Relaxed surfaces of Co8Al (I4/mmm)

Miller indices refer to the conventional cell with roughly a = 7.5 Å, c = 3.5 Å. A slab's termination, or an adsorbate's site, needn't be the most stable one. Unless it was free, the lattice is the bulk crystal's, which may come from another functional.

A (301) slab (5 Al and 40 Co atoms, net moment 69.5 μB), relaxed in r2SCAN:
45
Lattice="7.5089 0 0 3.7544 6.4988 0 0 0 22.2609" pbc="T T F"
Al 3.754 3.556 6.829
Co 2.472 1.4 7.144
Co 5.037 1.4 7.144
Co 7.509 1.481 7.136
Co 6.296 3.64 7.093
Co 8.722 3.64 7.093
Co 4.994 5.756 7.123
Co 7.509 5.783 7.12
Co 10.023 5.756 7.123
Co 7.509 4.357 9.041
Co 2.549 0.003 9.083
Co 4.96 0.003 9.083
Al 7.509 0.018 9.142
Co 1.3 2.195 9.058
Co 3.754 2.151 9.096
Co 6.208 2.195 9.058
Co 5.033 4.3 9.09
Co 9.985 4.3 9.09
Co 3.754 0.75 11.09
Co 2.548 2.887 11.13
Co 4.961 2.887 11.13
Al 7.509 2.887 11.13
Co 6.212 5.07 11.082
Co 8.805 5.07 11.082
Co 1.297 0.703 11.179
Co 6.212 0.703 11.179
Co 3.754 5.023 11.171
Al 7.509 5.755 13.119
Co 7.509 1.416 13.22
Co 2.476 1.473 13.171
Co 5.033 1.473 13.171
Co 3.754 3.622 13.165
Co 6.208 3.578 13.203
Co 8.809 3.578 13.203
Co 4.96 5.771 13.177
Co 10.057 5.771 13.177
Co 2.514 0.017 15.138
Co 4.994 0.017 15.138
Co 7.509 4.292 15.125
Co 5.037 4.373 15.117
Co 9.981 4.373 15.117
Co 3.754 6.489 15.141
Co 6.296 2.134 15.168
Co 8.722 2.134 15.168
Al 3.754 2.217 15.431

A (301) slab with F added as an adsorbate (5 Al, 40 Co and 1 F atoms, net moment 69.6 μB), relaxed in r2SCAN with the first 27 atoms held:
46
Lattice="3.7544 6.4988 0 -3.7544 6.4988 0 0 0 22.2609" pbc="T T F"
Al 0 10.054 5.579
Co -1.213 3.64 5.843
Co 1.213 3.64 5.843
Co 0 1.481 5.886
Co -2.514 5.756 5.873
Co 0 5.783 5.87
Co 2.514 5.756 5.873
Co -1.282 7.899 5.894
Co 1.282 7.899 5.894
Co -2.476 4.3 7.84
Co 2.476 4.3 7.84
Co 0 4.357 7.791
Co -1.206 6.501 7.833
Co 1.206 6.501 7.833
Co 0 8.65 7.846
Co -2.454 8.694 7.808
Co 2.454 8.694 7.808
Al 0 0.018 7.892
Co -1.297 5.07 9.832
Co 1.297 5.07 9.832
Co 0 7.249 9.84
Al 0 2.887 9.88
Co -2.458 7.202 9.929
Co 2.458 7.202 9.929
Co -1.206 9.385 9.88
Co 1.206 9.385 9.88
Co 0 11.522 9.921
Al 0 5.762 11.846
Co -1.299 3.581 11.94
Co 1.299 3.581 11.94
Co -2.548 5.774 11.929
Co 2.548 5.774 11.929
Co -1.267 7.992 11.934
Co 1.267 7.992 11.934
Co 0 10.103 11.921
Co 0 1.411 11.963
Co -2.51 4.345 13.841
Co 2.51 4.345 13.841
Co 0 0.002 13.891
Co -1.225 2.166 13.892
Co 1.225 2.166 13.892
Co 0 4.342 13.852
Co -1.237 6.578 13.866
Co 1.237 6.578 13.866
Al 0 8.719 14.715
F 0 8.778 16.379

A (301) slab with F added as an adsorbate (5 Al, 40 Co and 1 F atoms, net moment 69.3 μB), relaxed in r2SCAN with the first 27 atoms held:
46
Lattice="3.7544 6.4988 0 -3.7544 6.4988 0 0 0 22.2609" pbc="T T F"
Al 0 10.054 5.579
Co -1.213 3.64 5.843
Co 1.213 3.64 5.843
Co 0 1.481 5.886
Co -2.514 5.756 5.873
Co 0 5.783 5.87
Co 2.514 5.756 5.873
Co -1.282 7.899 5.894
Co 1.282 7.899 5.894
Co -2.476 4.3 7.84
Co 2.476 4.3 7.84
Co 0 4.357 7.791
Co -1.206 6.501 7.833
Co 1.206 6.501 7.833
Co 0 8.65 7.846
Co -2.454 8.694 7.808
Co 2.454 8.694 7.808
Al 0 0.018 7.892
Co -1.297 5.07 9.832
Co 1.297 5.07 9.832
Co 0 7.249 9.84
Al 0 2.887 9.88
Co -2.458 7.202 9.929
Co 2.458 7.202 9.929
Co -1.206 9.385 9.88
Co 1.206 9.385 9.88
Co 0 11.522 9.921
Co -1.297 3.59 11.934
Co 1.297 3.576 11.945
Co -2.543 5.776 11.927
Al 0 5.78 11.874
Co 2.556 5.764 11.896
Co 1.283 7.979 11.91
Co 0.001 10.107 11.912
Co 0.012 1.412 11.971
Co -1.266 7.972 11.97
Co 2.486 4.374 13.829
Co -1.235 2.147 13.887
Co -2.509 4.344 13.851
Co -0.006 4.321 13.854
Co -1.29 6.397 13.946
Co 1.287 6.503 13.857
Co 3.721 6.483 13.895
Co 1.144 2.207 13.955
Al 0.043 8.688 14.234
F -1.11 8.039 15.432

A (301) slab with F added as an adsorbate (5 Al, 40 Co and 1 F atoms, net moment 69.3 μB), relaxed in r2SCAN with the first 27 atoms held:
46
Lattice="3.7544 6.4988 0 -3.7544 6.4988 0 0 0 22.2609" pbc="T T F"
Al 0 10.054 5.579
Co -1.213 3.64 5.843
Co 1.213 3.64 5.843
Co 0 1.481 5.886
Co -2.514 5.756 5.873
Co 0 5.783 5.87
Co 2.514 5.756 5.873
Co -1.282 7.899 5.894
Co 1.282 7.899 5.894
Co -2.476 4.3 7.84
Co 2.476 4.3 7.84
Co 0 4.357 7.791
Co -1.206 6.501 7.833
Co 1.206 6.501 7.833
Co 0 8.65 7.846
Co -2.454 8.694 7.808
Co 2.454 8.694 7.808
Al 0 0.018 7.892
Co -1.297 5.07 9.832
Co 1.297 5.07 9.832
Co 0 7.249 9.84
Al 0 2.887 9.88
Co -2.458 7.202 9.929
Co 2.458 7.202 9.929
Co -1.206 9.385 9.88
Co 1.206 9.385 9.88
Co 0 11.522 9.921
Co 0 1.417 11.932
Co -1.295 3.592 11.929
Co 1.295 3.592 11.929
Co -2.544 5.781 11.91
Al 0 5.776 11.934
Co 2.544 5.781 11.91
Co -1.27 7.97 11.946
Co 1.27 7.97 11.946
Co 0 10.12 11.899
Co -2.481 4.381 13.848
Co 2.481 4.381 13.848
Co 0 0.002 13.869
Co -1.192 2.179 13.853
Co 1.192 2.179 13.853
Co 0 4.281 13.909
Co -1.302 6.448 13.981
Co 1.302 6.448 13.981
Al 0 8.759 14.183
F 0 7.503 15.444
